Relaxed structures from a DFT study of MeSH adsorbed on amorphous HfO2 with 6.7 OH per nm²

They can include metastable forms and reference structures, such as a clean host or a free molecule. Learned potentials proposed many of the starting structures, and made any amorphous part.

A slab (CH18Hf28O63S), relaxed in r2SCAN+rVV10 with the first 49 atoms held:
111
Lattice="11.0452 0 0 -0.3012 10.8186 0 0 0 34" pbc="T T F"
H 3.936 6.808 5
O 4.146 7.473 5.655
H 0.503 1.544 6.021
H 2.618 3.776 6.006
O 1.034 0.885 6.479
O 1.971 3.436 6.627
H 6.892 8.544 6.691
O 1.544 9.102 6.869
O 9.528 8.735 7.066
Hf 3.057 7.979 7.209
H 4.377 10.627 7.22
O 2.018 6.307 7.3
O 4.565 9.685 7.311
O 6.901 8.257 7.61
Hf -0.088 9.996 7.559
O 10.165 4.413 7.75
Hf 2.333 1.742 7.914
O 4.261 1.958 7.916
Hf 1.026 4.792 7.981
H 6.879 6.044 7.958
O 9.872 0.572 8.287
O 6.962 5.309 8.578
O 7.571 2.533 8.751
Hf 8.725 8.243 8.782
O 1.72 0.124 8.932
Hf 5.617 9.168 9.042
O 1.548 3.061 9.13
Hf 8.717 4.309 9.109
O 3.958 7.954 9.117
Hf 5.618 2.347 9.356
O 9.403 6.454 9.389
O 10.53 9.066 9.431
O 5.564 0.263 9.567
Hf 8.797 1.012 9.78
O 7.66 9.826 9.836
O 0.983 5.385 9.872
O 5.046 4.194 9.951
O 6.887 7.56 9.973
O 9.74 2.813 10.215
Hf 6.206 5.764 10.69
O 1.466 8.172 10.661
Hf 0.733 10.249 10.7
Hf -0.152 6.857 10.828
Hf 0.517 3.438 10.92
O 7.726 4.499 10.956
O 4.279 2.079 11.061
O 6.846 1.814 11.203
Hf 3.387 7.977 11.179
O 5.192 9.052 11.168
O 9.978 0.156 11.24
O 0.989 1.483 11.342
O 4.175 6.113 11.33
O 2.795 10.167 11.545
Hf 5.173 0.3 11.64
O 10.296 5.036 11.595
Hf 4.024 4.002 11.766
O 9.405 8.092 11.795
Hf 7.379 8.711 11.76
O 2.084 3.875 12.165
O 6.742 6.886 12.474
O 6.686 10.462 12.53
Hf 7.479 3.12 12.6
O 5.772 4.245 12.606
O 0.449 9.9 12.725
O 0.394 6.867 12.919
Hf 10.784 1.059 12.973
O 8.852 1.706 13.196
O -0.08 3.151 13.241
O 3.02 8.109 13.245
O 4.396 0.188 13.51
Hf 10.231 5.151 13.58
Hf 2.243 10.082 13.749
O 8.297 4.659 13.842
Hf 10.156 8.59 13.751
H 5.805 4.86 13.919
O 7.951 8.764 13.855
O 3.204 5.199 14.017
O 1.556 1.225 14.08
O 6.559 1.879 14.105
Hf 7.934 0.153 14.206
Hf 1.862 3.324 14.164
O 3.89 2.856 14.312
Hf 7.418 6.698 14.384
Hf 1.934 6.802 14.377
O 9.649 10.519 14.389
O 9.458 6.828 14.62
O 0.744 5.045 14.828
O 5.89 5.299 14.841
O 0.989 8.614 14.862
Hf 4.924 1.308 15.087
H 8.643 3.054 15.578
O 6.133 10.606 15.639
O 3.102 10.661 15.697
Hf 4.196 4.663 15.798
H 6.029 9.665 15.879
O 6.615 7.642 15.953
H 10.932 1.577 16.053
O 2.962 6.453 16.169
O 2.354 3.588 16.256
S 8.568 2.005 16.425
H 6.041 7.124 16.538
H 2.513 10.674 16.456
O 5.075 2.803 16.604
H 1.7 4.19 16.628
C 10.317 1.901 16.892
H 3.177 6.911 16.985
H 5.724 2.84 17.31
H 10.658 2.855 17.288
O 4.919 5.54 17.479
H 10.379 1.147 17.675
H 5.6 5.171 18.044

A slab (CH18Hf28O63S), relaxed in r2SCAN+rVV10 with the first 49 atoms held:
111
Lattice="11.0452 0 0 -0.3012 10.8186 0 0 0 34" pbc="T T F"
H 3.936 6.808 5
O 4.146 7.473 5.655
H 0.503 1.544 6.021
H 2.618 3.776 6.006
O 1.034 0.885 6.479
O 1.971 3.436 6.627
H 6.892 8.544 6.691
O 1.544 9.102 6.869
O 9.528 8.735 7.066
Hf 3.057 7.979 7.209
H 4.377 10.627 7.22
O 2.018 6.307 7.3
O 4.565 9.685 7.311
O 6.901 8.257 7.61
Hf -0.088 9.996 7.559
O 10.165 4.413 7.75
Hf 2.333 1.742 7.914
O 4.261 1.958 7.916
Hf 1.026 4.792 7.981
H 6.879 6.044 7.958
O 9.872 0.572 8.287
O 6.962 5.309 8.578
O 7.571 2.533 8.751
Hf 8.725 8.243 8.782
O 1.72 0.124 8.932
Hf 5.617 9.168 9.042
O 1.548 3.061 9.13
Hf 8.717 4.309 9.109
O 3.958 7.954 9.117
Hf 5.618 2.347 9.356
O 9.403 6.454 9.389
O 10.53 9.066 9.431
O 5.564 0.263 9.567
Hf 8.797 1.012 9.78
O 7.66 9.826 9.836
O 0.983 5.385 9.872
O 5.046 4.194 9.951
O 6.887 7.56 9.973
O 9.74 2.813 10.215
Hf 6.206 5.764 10.69
O 1.466 8.172 10.661
Hf 0.733 10.249 10.7
Hf -0.152 6.857 10.828
Hf 0.517 3.438 10.92
O 7.726 4.499 10.956
O 4.279 2.079 11.061
O 6.846 1.814 11.203
Hf 3.387 7.977 11.179
O 5.192 9.052 11.168
O 9.978 0.156 11.24
O 0.989 1.483 11.342
O 4.175 6.113 11.33
O 2.795 10.167 11.545
Hf 5.173 0.3 11.64
O 10.296 5.036 11.595
Hf 4.024 4.002 11.765
O 9.405 8.092 11.795
Hf 7.379 8.711 11.76
O 2.084 3.874 12.166
O 6.742 6.886 12.474
O 6.686 10.462 12.53
Hf 7.479 3.12 12.6
O 5.772 4.244 12.606
O 0.449 9.9 12.725
O 0.394 6.867 12.919
Hf 10.784 1.059 12.973
O 8.852 1.705 13.196
O -0.08 3.151 13.242
O 3.02 8.109 13.245
O 4.396 0.189 13.511
Hf 10.231 5.151 13.58
Hf 2.244 10.082 13.749
O 8.297 4.659 13.842
Hf 10.157 8.59 13.751
H 5.804 4.859 13.92
O 7.951 8.764 13.855
O 3.204 5.198 14.017
O 1.556 1.225 14.08
O 6.559 1.879 14.107
Hf 7.934 0.153 14.206
Hf 1.862 3.323 14.165
O 3.89 2.855 14.314
Hf 7.418 6.697 14.384
Hf 1.934 6.802 14.377
O 9.649 10.519 14.389
O 9.458 6.828 14.62
O 0.744 5.045 14.828
O 5.89 5.299 14.841
O 0.989 8.614 14.862
Hf 4.924 1.307 15.088
H 8.654 3.047 15.581
O 6.133 10.605 15.639
O 3.102 10.66 15.697
Hf 4.196 4.663 15.798
H 6.03 9.664 15.879
O 6.614 7.642 15.952
H 10.935 1.559 16.058
O 2.962 6.452 16.169
O 2.353 3.589 16.256
S 8.573 1.999 16.428
H 6.04 7.124 16.538
H 2.514 10.671 16.457
O 5.075 2.802 16.605
H 1.699 4.193 16.627
C 10.321 1.885 16.898
H 3.178 6.91 16.985
H 5.72 2.839 17.314
H 10.666 2.837 17.296
O 4.919 5.539 17.479
H 10.378 1.129 17.679
H 5.599 5.171 18.044

A slab (CH18Hf28O63S), relaxed in r2SCAN+rVV10 with the first 49 atoms held:
111
Lattice="11.0452 0 0 -0.3012 10.8186 0 0 0 34" pbc="T T F"
H 3.936 6.808 5
O 4.146 7.473 5.655
H 0.503 1.544 6.021
H 2.618 3.776 6.006
O 1.034 0.885 6.479
O 1.971 3.436 6.627
H 6.892 8.544 6.691
O 1.544 9.102 6.869
O 9.528 8.735 7.066
Hf 3.057 7.979 7.209
H 4.377 10.627 7.22
O 2.018 6.307 7.3
O 4.565 9.685 7.311
O 6.901 8.257 7.61
Hf -0.088 9.996 7.559
O 10.165 4.413 7.75
Hf 2.333 1.742 7.914
O 4.261 1.958 7.916
Hf 1.026 4.792 7.981
H 6.879 6.044 7.958
O 9.872 0.572 8.287
O 6.962 5.309 8.578
O 7.571 2.533 8.751
Hf 8.725 8.243 8.782
O 1.72 0.124 8.932
Hf 5.617 9.168 9.042
O 1.548 3.061 9.13
Hf 8.717 4.309 9.109
O 3.958 7.954 9.117
Hf 5.618 2.347 9.356
O 9.403 6.454 9.389
O 10.53 9.066 9.431
O 5.564 0.263 9.567
Hf 8.797 1.012 9.78
O 7.66 9.826 9.836
O 0.983 5.385 9.872
O 5.046 4.194 9.951
O 6.887 7.56 9.973
O 9.74 2.813 10.215
Hf 6.206 5.764 10.69
O 1.466 8.172 10.661
Hf 0.733 10.249 10.7
Hf -0.152 6.857 10.828
Hf 0.517 3.438 10.92
O 7.726 4.499 10.956
O 4.279 2.079 11.061
O 6.846 1.814 11.203
Hf 3.387 7.977 11.179
O 5.192 9.052 11.168
O 9.96 0.162 11.255
O 0.983 1.478 11.339
O 4.174 6.112 11.331
O 2.792 10.165 11.543
Hf 5.176 0.303 11.64
O 10.293 5.038 11.588
Hf 4.025 4.001 11.762
O 9.402 8.089 11.794
Hf 7.378 8.71 11.757
O 2.087 3.873 12.162
O 6.734 6.889 12.473
O 6.688 10.462 12.524
Hf 7.474 3.117 12.617
O 5.768 4.239 12.611
O 0.446 9.897 12.722
O 0.39 6.864 12.917
Hf 10.78 1.059 12.977
O -0.08 3.154 13.22
O 3.014 8.105 13.246
O 8.855 1.718 13.259
O 4.394 0.176 13.509
Hf 10.22 5.151 13.572
Hf 10.154 8.586 13.748
Hf 2.24 10.077 13.745
O 8.282 4.684 13.817
H 5.795 4.864 13.925
O 7.945 8.761 13.854
O 3.195 5.196 14.021
O 1.552 1.224 14.077
O 6.542 1.86 14.091
Hf 7.928 0.141 14.207
Hf 1.855 3.323 14.158
O 3.881 2.854 14.31
Hf 7.416 6.694 14.38
Hf 1.925 6.798 14.377
O 9.649 10.508 14.385
O 9.457 6.828 14.622
O 0.733 5.038 14.826
O 5.878 5.306 14.845
O 0.984 8.611 14.862
Hf 4.912 1.309 15.08
O 6.123 10.602 15.654
O 3.094 10.658 15.695
Hf 4.186 4.661 15.799
H 6.013 9.659 15.883
O 6.623 7.641 15.96
H 10.921 1.397 16.138
H 10.286 3.066 16.114
O 2.952 6.45 16.17
O 2.346 3.578 16.255
H 6.049 7.122 16.544
H 2.505 10.673 16.453
O 5.079 2.802 16.602
H 1.691 4.174 16.637
S 8.568 1.552 16.666
C 10.289 2.119 16.654
H 3.165 6.904 16.988
H 5.786 2.855 17.248
H 8.752 0.424 17.374
O 4.899 5.533 17.488
H 10.643 2.294 17.668
H 5.553 5.147 18.071

A slab (CH18Hf28O63S), relaxed in r2SCAN+rVV10 with the first 49 atoms held:
111
Lattice="11.0452 0 0 -0.3012 10.8186 0 0 0 34" pbc="T T F"
H 3.936 6.808 5
O 4.146 7.473 5.655
H 0.503 1.544 6.021
H 2.618 3.776 6.006
O 1.034 0.885 6.479
O 1.971 3.436 6.627
H 6.892 8.544 6.691
O 1.544 9.102 6.869
O 9.528 8.735 7.066
Hf 3.057 7.979 7.209
H 4.377 10.627 7.22
O 2.018 6.307 7.3
O 4.565 9.685 7.311
O 6.901 8.257 7.61
Hf -0.088 9.996 7.559
O 10.165 4.413 7.75
Hf 2.333 1.742 7.914
O 4.261 1.958 7.916
Hf 1.026 4.792 7.981
H 6.879 6.044 7.958
O 9.872 0.572 8.287
O 6.962 5.309 8.578
O 7.571 2.533 8.751
Hf 8.725 8.243 8.782
O 1.72 0.124 8.932
Hf 5.617 9.168 9.042
O 1.548 3.061 9.13
Hf 8.717 4.309 9.109
O 3.958 7.954 9.117
Hf 5.618 2.347 9.356
O 9.403 6.454 9.389
O 10.53 9.066 9.431
O 5.564 0.263 9.567
Hf 8.797 1.012 9.78
O 7.66 9.826 9.836
O 0.983 5.385 9.872
O 5.046 4.194 9.951
O 6.887 7.56 9.973
O 9.74 2.813 10.215
Hf 6.206 5.764 10.69
O 1.466 8.172 10.661
Hf 0.733 10.249 10.7
Hf -0.152 6.857 10.828
Hf 0.517 3.438 10.92
O 7.726 4.499 10.956
O 4.279 2.079 11.061
O 6.846 1.814 11.203
Hf 3.387 7.977 11.179
O 5.192 9.052 11.168
O 9.962 0.167 11.259
O 0.986 1.482 11.341
O 4.176 6.115 11.335
O 2.796 10.182 11.547
Hf 5.15 0.296 11.634
O 10.292 5.041 11.595
Hf 7.384 8.699 11.746
Hf 4.034 3.988 11.793
O 9.41 8.096 11.796
O 2.083 3.914 12.154
O 6.743 6.89 12.468
O 6.693 10.463 12.492
Hf 7.492 3.13 12.584
O 5.798 4.269 12.597
O 0.453 9.909 12.729
O 0.397 6.869 12.919
Hf 10.788 1.065 12.989
O -0.068 3.158 13.215
O 3.016 8.12 13.244
O 8.861 1.731 13.258
O 4.445 0.135 13.53
Hf 10.24 5.154 13.581
O 8.296 4.69 13.824
Hf 10.161 8.604 13.754
O 7.939 8.767 13.844
Hf 2.253 10.093 13.762
H 5.817 4.881 13.901
O 3.214 5.232 14.025
Hf 7.91 0.141 14.146
O 1.565 1.231 14.069
O 6.57 1.893 14.087
O 3.896 2.856 14.137
Hf 1.866 3.326 14.14
Hf 7.435 6.712 14.382
Hf 1.93 6.812 14.376
O 9.625 10.524 14.388
O 9.475 6.84 14.621
O 0.755 5.038 14.83
O 5.899 5.322 14.826
O 0.993 8.632 14.861
Hf 4.91 1.381 15.053
H 8.097 3.596 15.617
O 3.106 10.738 15.705
O 6.228 10.757 15.705
Hf 4.208 4.731 15.798
O 6.698 7.605 16.004
H 6.116 9.851 16.042
O 2.44 3.535 16.208
O 2.949 6.487 16.178
H 2.798 0.005 16.443
O 5.122 2.893 16.533
H 6.105 7.105 16.588
H 1.76 4.033 16.676
H 6.017 3.008 16.908
S 8.328 3.225 16.897
H 9.774 5.176 16.96
H 3.139 6.954 16.995
H 8.086 5.609 17.341
C 8.869 4.863 17.478
O 4.942 5.611 17.468
H 5.534 5.127 18.048
H 9.082 4.764 18.541
